Relaxed structures from a DFT study of these cases:
- a 2-atom Mo cluster on TiN(111), with a full layer of F in the places of the next N
- a single Mo adatom on TiN(111), with a full layer of F in the places of the next N
- a 3-atom Mo cluster on TiN(111), with a full layer of F in the places of the next N
- a 4-atom Mo cluster on TiN(111), with a full layer of F in the places of the next N
- a 5-atom Mo cluster on TiN(111), with a full layer of F in the places of the next N
- a 6-atom Mo cluster on TiN(111), with a full layer of F in the places of the next N

They can include metastable forms and reference structures, such as a clean host or a free molecule. Learned potentials proposed many of the starting structures, and made any amorphous part.

A slab (F12MoN36O12Ti48, net moment 6 μB), relaxed in r2SCAN+rVV10 with the first 48 atoms held:
109
Lattice="10.3475 0 0 -5.1737 8.9612 0 0 0 27.9" pbc="T T F"
O 1.725 0 2
O 6.898 0 2
O -0.862 1.494 2
O 4.311 1.494 2
O 1.725 2.987 2
O 6.898 2.987 2
O -0.862 4.481 2
O 4.311 4.481 2
O -3.449 5.974 2
O 1.725 5.974 2
O -0.862 7.468 2
O 4.311 7.468 2
Ti 3.449 0 2.95
Ti 8.623 0 2.95
Ti 0.862 1.494 2.95
Ti 6.036 1.494 2.95
Ti -1.725 2.987 2.95
Ti 3.449 2.987 2.95
Ti 0.862 4.481 2.95
Ti 6.036 4.481 2.95
Ti -1.725 5.974 2.95
Ti 3.449 5.974 2.95
Ti -4.312 7.468 2.95
Ti 0.862 7.468 2.95
N 0 0 4.17
N 5.174 0 4.17
N 2.587 1.494 4.17
N 7.761 1.494 4.17
N 0 2.987 4.17
N 5.174 2.987 4.17
N -2.587 4.481 4.17
N 2.587 4.481 4.17
N 0 5.974 4.17
N 5.174 5.974 4.17
N -2.587 7.468 4.17
N 2.587 7.468 4.17
Ti 1.725 0 5.389
Ti 6.898 0 5.389
Ti -0.862 1.494 5.389
Ti 4.311 1.494 5.389
Ti 1.725 2.987 5.389
Ti 6.898 2.987 5.389
Ti -0.862 4.481 5.389
Ti 4.311 4.481 5.389
Ti -3.449 5.974 5.389
Ti 1.725 5.974 5.389
Ti -0.862 7.468 5.389
Ti 4.311 7.468 5.389
N 3.45 0.001 6.627
N 8.624 0.001 6.624
N 0.862 1.494 6.624
N 6.036 1.495 6.624
N -1.724 2.988 6.627
N 3.451 2.988 6.624
N 0.862 4.482 6.624
N 6.036 4.48 6.624
N -1.723 5.975 6.624
N 3.449 5.975 6.627
N -4.312 7.469 6.624
N 0.862 7.468 6.624
Ti 0 0.001 7.872
Ti 5.178 0 7.872
Ti 2.585 1.497 7.872
Ti 7.759 1.49 7.872
Ti 0.004 2.987 7.873
Ti 5.175 2.989 7.872
Ti -2.589 4.484 7.872
Ti 2.586 4.478 7.872
Ti 0 5.975 7.871
Ti 5.178 5.974 7.872
Ti -2.589 7.466 7.873
Ti 2.584 7.472 7.873
N 1.721 0 9.085
N 6.898 0 9.069
N -0.86 1.491 9.088
N 4.312 1.497 9.088
N 1.724 2.988 9.07
N 6.895 2.988 9.086
N -0.86 4.484 9.087
N 4.314 4.478 9.085
N -3.448 5.973 9.07
N 1.722 5.976 9.086
N -0.86 7.465 9.086
N 4.314 7.471 9.088
Ti 8.606 0.001 10.169
Ti 0.873 1.506 10.169
Ti 6.043 1.481 10.17
Ti 3.433 2.99 10.171
Ti 8.62 2.988 10.168
Ti 0.873 4.472 10.17
Ti 6.043 4.494 10.171
Ti -1.739 5.976 10.171
Ti 3.45 5.972 10.17
Ti -4.301 7.453 10.17
Ti 0.869 7.482 10.171
Ti -1.726 8.96 10.17
F 5.169 0.002 11.427
F 2.59 1.491 11.428
F 7.761 1.499 11.434
F -0.003 2.991 11.429
F 5.174 2.987 11.403
F -2.583 4.477 11.427
F 2.59 4.486 11.43
F 0.001 5.975 11.404
F 5.17 5.976 11.427
F -2.584 7.472 11.429
F 2.591 7.465 11.427
F -5.172 8.959 11.407
Mo -0.83 1.444 14.242

A slab (F12MoN36O12Ti48, net moment 6 μB), relaxed in r2SCAN+rVV10 with the first 48 atoms held:
109
Lattice="10.3475 0 0 -5.1737 8.9612 0 0 0 27.9" pbc="T T F"
O 1.725 0 2
O 6.898 0 2
O -0.862 1.494 2
O 4.311 1.494 2
O 1.725 2.987 2
O 6.898 2.987 2
O -0.862 4.481 2
O 4.311 4.481 2
O -3.449 5.974 2
O 1.725 5.974 2
O -0.862 7.468 2
O 4.311 7.468 2
Ti 3.449 0 2.95
Ti 8.623 0 2.95
Ti 0.862 1.494 2.95
Ti 6.036 1.494 2.95
Ti -1.725 2.987 2.95
Ti 3.449 2.987 2.95
Ti 0.862 4.481 2.95
Ti 6.036 4.481 2.95
Ti -1.725 5.974 2.95
Ti 3.449 5.974 2.95
Ti -4.312 7.468 2.95
Ti 0.862 7.468 2.95
N 0 0 4.17
N 5.174 0 4.17
N 2.587 1.494 4.17
N 7.761 1.494 4.17
N 0 2.987 4.17
N 5.174 2.987 4.17
N -2.587 4.481 4.17
N 2.587 4.481 4.17
N 0 5.974 4.17
N 5.174 5.974 4.17
N -2.587 7.468 4.17
N 2.587 7.468 4.17
Ti 1.725 0 5.389
Ti 6.898 0 5.389
Ti -0.862 1.494 5.389
Ti 4.311 1.494 5.389
Ti 1.725 2.987 5.389
Ti 6.898 2.987 5.389
Ti -0.862 4.481 5.389
Ti 4.311 4.481 5.389
Ti -3.449 5.974 5.389
Ti 1.725 5.974 5.389
Ti -0.862 7.468 5.389
Ti 4.311 7.468 5.389
N 3.449 0 6.624
N 8.623 0 6.624
N 0.863 1.494 6.624
N 6.036 1.494 6.626
N -1.725 2.988 6.625
N 3.449 2.987 6.624
N 0.863 4.481 6.625
N 6.037 4.48 6.625
N -1.725 5.974 6.624
N 3.449 5.975 6.625
N -4.311 7.468 6.626
N 0.863 7.468 6.624
Ti -0.002 0.002 7.874
Ti 2.587 1.494 7.872
Ti 7.763 1.493 7.872
Ti 0 2.986 7.874
Ti 5.172 2.989 7.875
Ti -2.587 4.481 7.874
Ti 2.589 4.48 7.874
Ti -0.001 5.976 7.872
Ti 5.173 5.973 7.872
Ti -2.585 7.467 7.874
Ti 2.587 7.469 7.873
Ti -0.001 8.96 7.874
N 1.726 0.002 9.085
N -0.862 1.493 9.075
N 4.31 1.495 9.083
N 1.725 2.986 9.082
N 6.899 2.989 9.087
N -0.864 4.481 9.082
N 4.311 4.48 9.077
N -3.448 5.973 9.083
N 1.725 5.976 9.085
N -0.862 7.468 9.076
N 4.31 7.468 9.082
N 1.726 8.96 9.081
Ti 8.625 0.006 10.169
Ti 0.856 1.497 10.169
Ti 6.037 1.489 10.168
Ti -1.717 2.979 10.168
Ti 3.449 2.991 10.168
Ti 0.86 4.479 10.169
Ti 6.028 4.485 10.168
Ti -1.719 5.982 10.168
Ti 3.454 5.97 10.168
Ti 0.855 7.47 10.169
Ti 6.035 7.467 10.168
Ti -1.719 8.958 10.169
F 0.002 -0.001 11.42
F 5.175 0.002 11.425
F 2.586 1.493 11.414
F 7.759 1.495 11.424
F 0.001 2.989 11.425
F 5.171 2.979 11.424
F -2.579 4.48 11.415
F 2.586 4.482 11.422
F 0.002 5.973 11.422
F 5.171 5.983 11.43
F -2.589 7.468 11.422
F 2.586 7.468 11.412
Mo 6.098 4.456 14.234

A slab (F12MoN36O12Ti48, net moment 0.4 μB), relaxed in r2SCAN+rVV10 with the first 48 atoms held:
109
Lattice="10.3475 0 0 -5.1737 8.9612 0 0 0 27.9" pbc="T T F"
O 1.725 0 2
O 6.898 0 2
O -0.862 1.494 2
O 4.311 1.494 2
O 1.725 2.987 2
O 6.898 2.987 2
O -0.862 4.481 2
O 4.311 4.481 2
O -3.449 5.974 2
O 1.725 5.974 2
O -0.862 7.468 2
O 4.311 7.468 2
Ti 3.449 0 2.95
Ti 8.623 0 2.95
Ti 0.862 1.494 2.95
Ti 6.036 1.494 2.95
Ti -1.725 2.987 2.95
Ti 3.449 2.987 2.95
Ti 0.862 4.481 2.95
Ti 6.036 4.481 2.95
Ti -1.725 5.974 2.95
Ti 3.449 5.974 2.95
Ti -4.312 7.468 2.95
Ti 0.862 7.468 2.95
N 0 0 4.17
N 5.174 0 4.17
N 2.587 1.494 4.17
N 7.761 1.494 4.17
N 0 2.987 4.17
N 5.174 2.987 4.17
N -2.587 4.481 4.17
N 2.587 4.481 4.17
N 0 5.974 4.17
N 5.174 5.974 4.17
N -2.587 7.468 4.17
N 2.587 7.468 4.17
Ti 1.725 0 5.389
Ti 6.898 0 5.389
Ti -0.862 1.494 5.389
Ti 4.311 1.494 5.389
Ti 1.725 2.987 5.389
Ti 6.898 2.987 5.389
Ti -0.862 4.481 5.389
Ti 4.311 4.481 5.389
Ti -3.449 5.974 5.389
Ti 1.725 5.974 5.389
Ti -0.862 7.468 5.389
Ti 4.311 7.468 5.389
N 3.452 0.003 6.624
N 8.626 0.004 6.616
N 0.877 1.515 6.623
N 6.037 1.495 6.62
N 3.45 2.984 6.628
N 8.62 2.986 6.624
N 0.864 4.478 6.624
N 6.012 4.474 6.619
N -1.731 5.975 6.612
N 3.449 5.97 6.625
N -4.313 7.472 6.618
N 0.866 7.451 6.618
Ti 0.011 0.031 7.833
Ti 7.731 4.485 7.829
Ti -0.028 5.968 7.848
Ti 2.59 7.49 7.849
Ti 0.018 8.947 7.838
Ti 2.602 1.497 7.888
Ti 7.764 1.483 7.883
Ti -0.012 2.992 7.867
Ti 5.166 2.97 7.88
Ti 2.582 4.458 7.88
Ti 5.191 5.993 7.854
Ti -2.592 7.464 7.872
N 6.89 5.976 9.03
N 1.732 8.952 9.034
N 1.728 0.018 9.06
N 4.289 1.533 9.132
N 9.478 1.482 9.073
N 1.747 2.995 9.145
N 6.886 2.978 9.066
N 4.316 4.439 9.113
N -0.854 4.486 9.091
N 1.719 5.977 9.056
N -0.855 7.447 9.056
N 4.315 7.481 9.086
Ti 6.043 1.441 10.149
Ti 8.61 2.995 10.141
Ti -1.775 5.958 10.141
Ti -4.283 7.483 10.133
Ti 0.854 7.507 10.139
Ti -1.698 8.934 10.138
Ti 0.845 1.496 10.156
Ti 6.08 4.498 10.151
Ti 3.437 5.891 10.232
Ti 3.433 8.957 10.157
Ti 0.982 4.52 10.342
Ti 3.375 3.122 10.49
F 2.525 1.312 11.37
F 7.766 1.483 11.408
F -0.082 2.957 11.394
F 5.343 2.959 11.366
F -2.567 4.472 11.423
F 5.303 6.036 11.387
F -0.115 6.071 11.403
F -2.585 7.466 11.397
F 5.155 8.943 11.392
F -0.007 8.957 11.434
F 2.49 7.39 11.539
Mo 2.459 5.065 12.15
F 3.204 3.288 12.569

A slab (F12MoN36O12Ti48, net moment 6 μB), relaxed in RPBE with the first 48 atoms held:
109
Lattice="10.3475 0 0 -5.1737 8.9612 0 0 0 27.9" pbc="T T F"
O 1.725 0 2
O 6.898 0 2
O -0.862 1.494 2
O 4.311 1.494 2
O 1.725 2.987 2
O 6.898 2.987 2
O -0.862 4.481 2
O 4.311 4.481 2
O -3.449 5.974 2
O 1.725 5.974 2
O -0.862 7.468 2
O 4.311 7.468 2
Ti 3.449 0 2.95
Ti 8.623 0 2.95
Ti 0.862 1.494 2.95
Ti 6.036 1.494 2.95
Ti -1.725 2.987 2.95
Ti 3.449 2.987 2.95
Ti 0.862 4.481 2.95
Ti 6.036 4.481 2.95
Ti -1.725 5.974 2.95
Ti 3.449 5.974 2.95
Ti -4.312 7.468 2.95
Ti 0.862 7.468 2.95
N 0 0 4.17
N 5.174 0 4.17
N 2.587 1.494 4.17
N 7.761 1.494 4.17
N 0 2.987 4.17
N 5.174 2.987 4.17
N -2.587 4.481 4.17
N 2.587 4.481 4.17
N 0 5.974 4.17
N 5.174 5.974 4.17
N -2.587 7.468 4.17
N 2.587 7.468 4.17
Ti 1.725 0 5.389
Ti 6.898 0 5.389
Ti -0.862 1.494 5.389
Ti 4.311 1.494 5.389
Ti 1.725 2.987 5.389
Ti 6.898 2.987 5.389
Ti -0.862 4.481 5.389
Ti 4.311 4.481 5.389
Ti -3.449 5.974 5.389
Ti 1.725 5.974 5.389
Ti -0.862 7.468 5.389
Ti 4.311 7.468 5.389
N 3.449 0 6.659
N 8.623 0 6.658
N 0.863 1.494 6.659
N 6.036 1.494 6.66
N -1.725 2.988 6.659
N 3.449 2.987 6.658
N 0.863 4.481 6.66
N 6.036 4.481 6.659
N -1.725 5.974 6.658
N 3.449 5.975 6.659
N -4.311 7.468 6.66
N 0.863 7.468 6.659
Ti -0.002 0.001 7.925
Ti 2.587 1.494 7.924
Ti 7.762 1.493 7.924
Ti -0.001 2.986 7.925
Ti 5.172 2.989 7.925
Ti -2.586 4.481 7.925
Ti 2.589 4.48 7.925
Ti -0.002 5.975 7.924
Ti 5.173 5.973 7.923
Ti -2.585 7.467 7.925
Ti 2.587 7.469 7.925
Ti -0.001 8.96 7.925
N 1.725 0.001 9.164
N -0.862 1.493 9.153
N 4.31 1.494 9.16
N 1.726 2.986 9.16
N 6.899 2.989 9.164
N -0.864 4.481 9.16
N 4.311 4.48 9.153
N -3.448 5.973 9.16
N 1.725 5.975 9.164
N -0.863 7.468 9.153
N 4.31 7.469 9.16
N 1.726 8.96 9.16
Ti 8.625 0.006 10.269
Ti 0.855 1.497 10.269
Ti 6.035 1.491 10.268
Ti -1.719 2.981 10.268
Ti 3.451 2.992 10.268
Ti 0.86 4.479 10.268
Ti 6.028 4.484 10.268
Ti -1.72 5.98 10.268
Ti 3.456 5.969 10.268
Ti 0.854 7.47 10.269
Ti 6.034 7.465 10.268
Ti -1.719 8.957 10.268
F 5.175 0.002 11.582
F 2.587 1.494 11.568
F 7.759 1.494 11.578
F 0 2.988 11.582
F 5.176 2.988 11.577
F 2.585 4.481 11.576
F 7.758 4.48 11.568
F 0.001 5.973 11.578
F 5.176 5.974 11.583
F -2.589 7.469 11.576
F 2.587 7.467 11.567
F -5.172 8.96 11.577
Mo 6.142 4.442 15.429

A slab (F12MoN36O12Ti48, net moment 6 μB), relaxed in PBEsol with the first 48 atoms held:
109
Lattice="10.3475 0 0 -5.1737 8.9612 0 0 0 27.9" pbc="T T F"
O 1.725 0 2
O 6.898 0 2
O -0.862 1.494 2
O 4.311 1.494 2
O 1.725 2.987 2
O 6.898 2.987 2
O -0.862 4.481 2
O 4.311 4.481 2
O -3.449 5.974 2
O 1.725 5.974 2
O -0.862 7.468 2
O 4.311 7.468 2
Ti 3.449 0 2.95
Ti 8.623 0 2.95
Ti 0.862 1.494 2.95
Ti 6.036 1.494 2.95
Ti -1.725 2.987 2.95
Ti 3.449 2.987 2.95
Ti 0.862 4.481 2.95
Ti 6.036 4.481 2.95
Ti -1.725 5.974 2.95
Ti 3.449 5.974 2.95
Ti -4.312 7.468 2.95
Ti 0.862 7.468 2.95
N 0 0 4.17
N 5.174 0 4.17
N 2.587 1.494 4.17
N 7.761 1.494 4.17
N 0 2.987 4.17
N 5.174 2.987 4.17
N -2.587 4.481 4.17
N 2.587 4.481 4.17
N 0 5.974 4.17
N 5.174 5.974 4.17
N -2.587 7.468 4.17
N 2.587 7.468 4.17
Ti 1.725 0 5.389
Ti 6.898 0 5.389
Ti -0.862 1.494 5.389
Ti 4.311 1.494 5.389
Ti 1.725 2.987 5.389
Ti 6.898 2.987 5.389
Ti -0.862 4.481 5.389
Ti 4.311 4.481 5.389
Ti -3.449 5.974 5.389
Ti 1.725 5.974 5.389
Ti -0.862 7.468 5.389
Ti 4.311 7.468 5.389
N 3.449 0 6.612
N 8.623 0 6.612
N 0.863 1.494 6.612
N 6.036 1.494 6.613
N -1.725 2.988 6.612
N 3.449 2.987 6.612
N 0.863 4.481 6.613
N 6.037 4.481 6.612
N -1.725 5.974 6.612
N 3.449 5.975 6.612
N -4.312 7.468 6.613
N 0.863 7.468 6.612
Ti -0.002 0.002 7.85
Ti 2.587 1.494 7.848
Ti 7.762 1.494 7.848
Ti 0 2.986 7.85
Ti 2.59 4.48 7.85
Ti -0.001 5.976 7.848
Ti 5.173 5.973 7.849
Ti -2.585 7.467 7.85
Ti 2.587 7.469 7.849
Ti -0.001 8.96 7.85
Ti 5.172 2.989 7.851
Ti -2.587 4.481 7.85
N -0.862 1.493 9.045
N 4.311 4.48 9.047
N -0.862 7.468 9.045
N 1.725 0.001 9.053
N 4.31 1.494 9.052
N 1.725 2.986 9.05
N 6.899 2.989 9.056
N -0.864 4.481 9.051
N -3.448 5.973 9.053
N 1.725 5.975 9.054
N 4.31 7.468 9.051
N 1.726 8.96 9.05
Ti 8.625 0.006 10.125
Ti 0.856 1.496 10.124
Ti 6.037 1.489 10.124
Ti -1.718 2.98 10.124
Ti 3.449 2.991 10.124
Ti 0.86 4.479 10.124
Ti 6.029 4.484 10.125
Ti -1.719 5.981 10.124
Ti 3.454 5.97 10.125
Ti 0.855 7.47 10.125
Ti 6.035 7.467 10.124
Ti -1.72 8.958 10.124
F 0.001 0 11.38
F 5.174 0.001 11.384
F 2.586 1.493 11.373
F 7.759 1.495 11.383
F 0.001 2.988 11.384
F 5.171 2.98 11.388
F -2.58 4.48 11.381
F 2.586 4.481 11.381
F 0.002 5.973 11.381
F 5.171 5.982 11.393
F -2.588 7.468 11.381
F 2.586 7.468 11.372
Mo 6.095 4.457 14.191

A slab (F12Mo2N36O12Ti48, net moment 0.1 μB), relaxed in r2SCAN+rVV10 with the first 48 atoms held:
110
Lattice="10.3475 0 0 -5.1737 8.9612 0 0 0 27.9" pbc="T T F"
O 1.725 0 2
O 6.898 0 2
O -0.862 1.494 2
O 4.311 1.494 2
O 1.725 2.987 2
O 6.898 2.987 2
O -0.862 4.481 2
O 4.311 4.481 2
O -3.449 5.974 2
O 1.725 5.974 2
O -0.862 7.468 2
O 4.311 7.468 2
Ti 3.449 0 2.95
Ti 8.623 0 2.95
Ti 0.862 1.494 2.95
Ti 6.036 1.494 2.95
Ti -1.725 2.987 2.95
Ti 3.449 2.987 2.95
Ti 0.862 4.481 2.95
Ti 6.036 4.481 2.95
Ti -1.725 5.974 2.95
Ti 3.449 5.974 2.95
Ti -4.312 7.468 2.95
Ti 0.862 7.468 2.95
N 0 0 4.17
N 5.174 0 4.17
N 2.587 1.494 4.17
N 7.761 1.494 4.17
N 0 2.987 4.17
N 5.174 2.987 4.17
N -2.587 4.481 4.17
N 2.587 4.481 4.17
N 0 5.974 4.17
N 5.174 5.974 4.17
N -2.587 7.468 4.17
N 2.587 7.468 4.17
Ti 1.725 0 5.389
Ti 6.898 0 5.389
Ti -0.862 1.494 5.389
Ti 4.311 1.494 5.389
Ti 1.725 2.987 5.389
Ti 6.898 2.987 5.389
Ti -0.862 4.481 5.389
Ti 4.311 4.481 5.389
Ti -3.449 5.974 5.389
Ti 1.725 5.974 5.389
Ti -0.862 7.468 5.389
Ti 4.311 7.468 5.389
N 3.449 0 6.619
N 8.621 0.003 6.625
N 0.864 1.496 6.633
N 6.04 1.495 6.625
N -1.725 2.987 6.619
N 3.448 2.992 6.625
N 0.868 4.482 6.625
N 6.037 4.484 6.634
N -1.726 5.979 6.624
N 3.449 5.973 6.622
N -4.307 7.468 6.625
N 0.865 7.471 6.634
Ti 5.164 0.009 7.871
Ti 2.6 1.492 7.871
Ti 7.767 1.502 7.869
Ti -0.009 2.996 7.871
Ti 5.167 2.982 7.872
Ti -2.574 4.478 7.87
Ti 2.594 4.49 7.874
Ti -0.005 5.967 7.869
Ti 5.162 5.982 7.874
Ti -2.58 7.476 7.87
Ti 2.6 7.463 7.874
Ti 5.168 8.953 7.869
N 4.313 1.489 9.036
N -0.871 4.479 9.033
N 4.311 7.469 9.041
N 6.905 0.007 9.107
N 9.476 1.498 9.089
N 1.731 2.997 9.112
N 6.908 2.98 9.092
N 4.299 4.485 9.102
N -3.443 5.983 9.108
N 1.736 5.967 9.103
N -0.873 7.473 9.09
N -3.438 8.958 9.091
Ti 3.475 0.038 10.176
Ti 0.851 1.48 10.171
Ti 5.988 1.508 10.177
Ti 3.497 2.939 10.173
Ti -1.7 3.024 10.175
Ti 0.792 4.496 10.166
Ti 6.03 4.466 10.172
Ti -1.682 5.942 10.177
Ti 3.482 6.024 10.179
Ti 0.848 7.456 10.172
Ti 5.991 7.49 10.173
Ti 3.491 8.931 10.177
F 2.572 1.505 11.438
F 7.763 1.498 11.367
F 0.017 2.982 11.442
F 2.555 4.463 11.417
F 7.749 4.488 11.434
F 5.218 5.979 11.44
F -2.583 7.472 11.369
F 2.566 7.486 11.429
F 0.014 8.953 11.437
F 0.013 0.017 11.468
F 5.187 2.997 11.464
F 0.017 5.982 11.474
Mo 2.691 4.689 13.9
Mo 4.352 5.644 14.47

A slab (F12Mo2N36O12Ti48, net moment 0.1 μB), relaxed in r2SCAN+rVV10 with the first 48 atoms held:
110
Lattice="10.3475 0 0 -5.1737 8.9612 0 0 0 27.9" pbc="T T F"
O 1.725 0 2
O 6.898 0 2
O -0.862 1.494 2
O 4.311 1.494 2
O 1.725 2.987 2
O 6.898 2.987 2
O -0.862 4.481 2
O 4.311 4.481 2
O -3.449 5.974 2
O 1.725 5.974 2
O -0.862 7.468 2
O 4.311 7.468 2
Ti 3.449 0 2.95
Ti 8.623 0 2.95
Ti 0.862 1.494 2.95
Ti 6.036 1.494 2.95
Ti -1.725 2.987 2.95
Ti 3.449 2.987 2.95
Ti 0.862 4.481 2.95
Ti 6.036 4.481 2.95
Ti -1.725 5.974 2.95
Ti 3.449 5.974 2.95
Ti -4.312 7.468 2.95
Ti 0.862 7.468 2.95
N 0 0 4.17
N 5.174 0 4.17
N 2.587 1.494 4.17
N 7.761 1.494 4.17
N 0 2.987 4.17
N 5.174 2.987 4.17
N -2.587 4.481 4.17
N 2.587 4.481 4.17
N 0 5.974 4.17
N 5.174 5.974 4.17
N -2.587 7.468 4.17
N 2.587 7.468 4.17
Ti 1.725 0 5.389
Ti 6.898 0 5.389
Ti -0.862 1.494 5.389
Ti 4.311 1.494 5.389
Ti 1.725 2.987 5.389
Ti 6.898 2.987 5.389
Ti -0.862 4.481 5.389
Ti 4.311 4.481 5.389
Ti -3.449 5.974 5.389
Ti 1.725 5.974 5.389
Ti -0.862 7.468 5.389
Ti 4.311 7.468 5.389
N 3.45 0.003 6.634
N 8.627 0.001 6.623
N 0.862 1.493 6.621
N 6.034 1.498 6.625
N -1.724 2.991 6.634
N 3.453 2.988 6.623
N 0.86 4.486 6.625
N 6.037 4.48 6.621
N -1.72 5.975 6.625
N 3.451 5.977 6.634
N -4.312 7.472 6.625
N 0.861 7.467 6.621
Ti 0.003 0.009 7.87
Ti 2.578 1.504 7.87
Ti 7.756 1.485 7.868
Ti 0.012 2.985 7.872
Ti 5.177 2.996 7.869
Ti -2.594 4.492 7.875
Ti 2.583 4.472 7.868
Ti 0.002 5.984 7.873
Ti 5.187 5.971 7.871
Ti -2.589 7.458 7.872
Ti 2.578 7.478 7.871
Ti 0.011 8.956 7.874
N 6.9 0.004 9.033
N 1.728 2.979 9.03
N 6.895 5.973 9.038
N 1.714 0.005 9.095
N -0.854 1.486 9.091
N 4.316 1.504 9.107
N 6.889 2.993 9.095
N -0.856 4.494 9.117
N 4.319 4.473 9.09
N 1.714 5.979 9.1
N -0.853 7.458 9.103
N 4.313 7.478 9.105
Ti 8.571 0.018 10.177
Ti 0.882 1.537 10.175
Ti 6.075 1.457 10.177
Ti 3.397 3.005 10.177
Ti 8.619 2.971 10.173
Ti 0.912 4.427 10.167
Ti 6.053 4.524 10.175
Ti -1.791 5.992 10.182
Ti 3.447 5.96 10.171
Ti -4.279 7.43 10.174
Ti 0.893 7.525 10.169
Ti -1.729 8.952 10.173
F -0.001 0.003 11.366
F 5.163 0.011 11.439
F 2.599 1.486 11.434
F -0.011 3.002 11.446
F 5.173 2.99 11.365
F 7.764 4.462 11.43
F 0.038 5.965 11.415
F 5.157 5.985 11.443
F 2.596 7.456 11.44
F 7.77 1.511 11.464
F 2.591 4.5 11.471
F -2.604 7.502 11.467
Mo -0.16 6.008 13.897
Mo -1.95 6.656 14.507

A slab (F12Mo2N36O12Ti48, net moment 0.1 μB), relaxed in r2SCAN+rVV10 with the first 48 atoms held:
110
Lattice="10.3475 0 0 -5.1737 8.9612 0 0 0 27.9" pbc="T T F"
O 1.725 0 2
O 6.898 0 2
O -0.862 1.494 2
O 4.311 1.494 2
O 1.725 2.987 2
O 6.898 2.987 2
O -0.862 4.481 2
O 4.311 4.481 2
O -3.449 5.974 2
O 1.725 5.974 2
O -0.862 7.468 2
O 4.311 7.468 2
Ti 3.449 0 2.95
Ti 8.623 0 2.95
Ti 0.862 1.494 2.95
Ti 6.036 1.494 2.95
Ti -1.725 2.987 2.95
Ti 3.449 2.987 2.95
Ti 0.862 4.481 2.95
Ti 6.036 4.481 2.95
Ti -1.725 5.974 2.95
Ti 3.449 5.974 2.95
Ti -4.312 7.468 2.95
Ti 0.862 7.468 2.95
N 0 0 4.17
N 5.174 0 4.17
N 2.587 1.494 4.17
N 7.761 1.494 4.17
N 0 2.987 4.17
N 5.174 2.987 4.17
N -2.587 4.481 4.17
N 2.587 4.481 4.17
N 0 5.974 4.17
N 5.174 5.974 4.17
N -2.587 7.468 4.17
N 2.587 7.468 4.17
Ti 1.725 0 5.389
Ti 6.898 0 5.389
Ti -0.862 1.494 5.389
Ti 4.311 1.494 5.389
Ti 1.725 2.987 5.389
Ti 6.898 2.987 5.389
Ti -0.862 4.481 5.389
Ti 4.311 4.481 5.389
Ti -3.449 5.974 5.389
Ti 1.725 5.974 5.389
Ti -0.862 7.468 5.389
Ti 4.311 7.468 5.389
N 3.449 0 6.62
N 8.621 0.003 6.626
N 0.863 1.495 6.633
N 6.039 1.495 6.625
N -1.724 2.987 6.62
N 3.447 2.991 6.626
N 0.867 4.481 6.626
N 6.037 4.484 6.633
N -1.725 5.978 6.625
N 3.449 5.974 6.623
N -4.309 7.468 6.626
N 0.865 7.47 6.633
Ti 5.165 0.009 7.87
Ti 2.598 1.491 7.87
Ti 7.765 1.501 7.87
Ti -0.008 2.995 7.871
Ti 5.169 2.981 7.871
Ti -2.575 4.478 7.87
Ti 2.593 4.49 7.874
Ti -0.004 5.968 7.87
Ti 5.164 5.984 7.874
Ti -2.582 7.474 7.871
Ti 2.6 7.465 7.875
Ti 5.168 8.953 7.873
N 4.31 1.492 9.047
N -0.864 4.479 9.046
N 6.902 0.007 9.105
N 9.478 1.498 9.088
N 1.73 2.997 9.104
N 6.909 2.978 9.084
N 4.304 4.487 9.096
N -3.445 5.981 9.106
N 1.735 5.971 9.095
N -0.875 7.472 9.084
N 4.31 7.466 9.055
N -3.443 8.957 9.089
Ti 3.468 0.032 10.174
Ti 0.855 1.484 10.171
Ti 5.994 1.509 10.175
Ti -1.704 3.017 10.173
Ti 3.484 2.957 10.176
Ti 0.818 4.496 10.175
Ti 6.039 4.455 10.163
Ti -1.689 5.946 10.175
Ti 3.464 6.003 10.182
Ti 0.841 7.457 10.166
Ti 6.001 7.49 10.173
Ti 3.485 8.94 10.175
F 2.576 1.5 11.43
F 7.761 1.497 11.38
F 0.011 2.982 11.432
F 2.581 4.471 11.374
F 7.749 4.486 11.435
F -2.586 7.468 11.381
F 2.535 7.501 11.449
F 0.009 8.956 11.436
F 0.014 0.02 11.459
F 5.185 3.006 11.466
F 5.239 5.943 11.485
F 0.008 5.99 11.465
Mo 4.774 6.076 13.994
Mo 3.028 7.025 14.225
